Relaxed crystal structures

Tm (R-3m), relaxed in r2SCAN:
{"group": "R-3m", "cell": {"a": 3.522, "c": 25.417}, "sites": [["Tm", "3a", 0, 0, 0], ["Tm", "6c", 0, 0, 0.2222]]}

Ho2Sc (R-3m), relaxed in r2SCAN:
{"group": "R-3m", "cell": {"a": 3.489, "c": 25.017}, "sites": [["Ho", "6c", 0, 0, 0.2245], ["Sc", "3a", 0, 0, 0]]}

Nd2Y (R-3m), relaxed in r2SCAN:
{"group": "R-3m", "cell": {"a": 3.703, "c": 26.847}, "sites": [["Nd", "6c", 0, 0, 0.2236], ["Y", "3a", 0, 0, 0]]}

Li (R-3m), relaxed in r2SCAN:
{"group": "R-3m", "cell": {"a": 3.099, "c": 22.666}, "sites": [["Li", "3a", 0, 0, 0], ["Li", "6c", 0, 0, 0.2221]]}

Ba2Te (R-3m), relaxed in r2SCAN:
{"group": "R-3m", "cell": {"a": 4.842, "c": 24.53}, "sites": [["Ba", "6c", 0, 0, 0.2479], ["Te", "3a", 0, 0, 0]]}
